Relaxed crystal structures

NaCdIn2 (R-3m), relaxed in r2SCAN+rVV10:
{"group": "R-3m", "cell": {"a": 6.498, "c": 23.499}, "sites": [["Na", "3a", 0, 0, 0], ["Na", "6c", 0, 0, 0.2232], ["Cd", "9e", 0.5, 0, 0], ["In", "18h", 0.1645, 0.8355, 0.5561]]}

NaCdIn2 (Cmcm), relaxed in r2SCAN+rVV10:
{"group": "Cmcm", "cell": {"a": 4.774, "b": 11.017, "c": 7.636}, "sites": [["Na", "4c", 0, 0.4229, 0.25], ["Cd", "4c", 0, 0.711, 0.25], ["In", "8f", 0, 0.1292, 0.0522]]}

CaAuIn2 (Cmcm), relaxed in r2SCAN+rVV10:
{"group": "Cmcm", "cell": {"a": 4.563, "b": 10.8, "c": 7.547}, "sites": [["Ca", "4c", 0, 0.4244, 0.25], ["Au", "4c", 0, 0.7105, 0.25], ["In", "8f", 0, 0.1349, 0.0505]]}

CsCdIn2 (Cmcm), relaxed in r2SCAN+rVV10:
{"group": "Cmcm", "cell": {"a": 8.845, "b": 14.696, "c": 4.77}, "sites": [["Cs", "4c", 0, 0.6634, 0.25], ["Cd", "4c", 0, 0.1183, 0.25], ["In", "8g", 0.1809, 0.932, 0.25]]}

CsIn3 (P63/mmc), relaxed in r2SCAN+rVV10:
{"group": "P6_3/mmc", "cell": {"a": 8.523, "c": 5.02}, "sites": [["Cs", "2d", "1/3", "2/3", 0.75], ["In", "6h", 0.1234, 0.2468, 0.25]]}

Na2InPb (P4/mmm), relaxed in r2SCAN+rVV10:
{"group": "P4/mmm", "cell": {"a": 4.593, "c": 5.002}, "sites": [["Na", "2e", 0, 0.5, 0.5], ["In", "1a", 0, 0, 0], ["Pb", "1c", 0.5, 0.5, 0]]}

Na2InSn (P4/mmm), relaxed in r2SCAN+rVV10:
{"group": "P4/mmm", "cell": {"a": 4.493, "c": 5.002}, "sites": [["Na", "2e", 0, 0.5, 0.5], ["In", "1a", 0, 0, 0], ["Sn", "1c", 0.5, 0.5, 0]]}

Na2InPb (Pmmm), relaxed in r2SCAN+rVV10:
{"group": "Pmmm", "cell": {"a": 3.278, "b": 6.531, "c": 4.94}, "sites": [["Na", "2p", 0.5, 0.2517, 0.5], ["In", "1a", 0, 0, 0], ["Pb", "1e", 0, 0.5, 0]]}

Na2InPb (Pmmm), relaxed in PBEsol:
{"group": "Pmmm", "cell": {"a": 3.276, "b": 6.535, "c": 4.97}, "sites": [["Na", "2p", 0.5, 0.2505, 0.5], ["In", "1a", 0, 0, 0], ["Pb", "1e", 0, 0.5, 0]]}

Na2InSn (Pmmm), relaxed in r2SCAN+rVV10:
{"group": "Pmmm", "cell": {"a": 3.206, "b": 6.374, "c": 4.954}, "sites": [["Na", "2p", 0.5, 0.2555, 0.5], ["In", "1a", 0, 0, 0], ["Sn", "1e", 0, 0.5, 0]]}

Na4In2PbSn (Pmmm), relaxed in r2SCAN+rVV10:
{"group": "Pmmm", "cell": {"a": 3.215, "b": 12.999, "c": 4.951}, "sites": [["Na", "2p", 0.5, 0.1212, 0.5], ["Na", "2p", 0.5, 0.3743, 0.5], ["In", "2m", 0, 0.2456, 0], ["Sn", "1a", 0, 0, 0], ["Pb", "1e", 0, 0.5, 0]]}

Na2InSn (Pmmm), relaxed in PBEsol:
{"group": "Pmmm", "cell": {"a": 3.203, "b": 6.37, "c": 4.975}, "sites": [["Na", "2p", 0.5, 0.2544, 0.5], ["In", "1a", 0, 0, 0], ["Sn", "1e", 0, 0.5, 0]]}

Na2InSn (P-3m1), relaxed in r2SCAN+rVV10:
{"group": "P-3m1", "cell": {"a": 4.995, "c": 9.957}, "sites": [["In", "2c", 0, 0, 0.1586], ["Sn", "2d", "1/3", "2/3", 0.2616], ["Na", "2d", "1/3", "2/3", 0.9393], ["Na", "2d", "1/3", "2/3", 0.593]]}

Na2InSn (P-6m2), relaxed in r2SCAN+rVV10:
{"group": "P-6m2", "cell": {"a": 4.866, "c": 11.678}, "sites": [["In", "2g", 0, 0, 0.1309], ["Sn", "2h", "1/3", "2/3", 0.2117], ["Na", "1e", "2/3", "1/3", 0], ["Na", "2i", "2/3", "1/3", 0.3149], ["Na", "1d", "1/3", "2/3", 0.5]]}
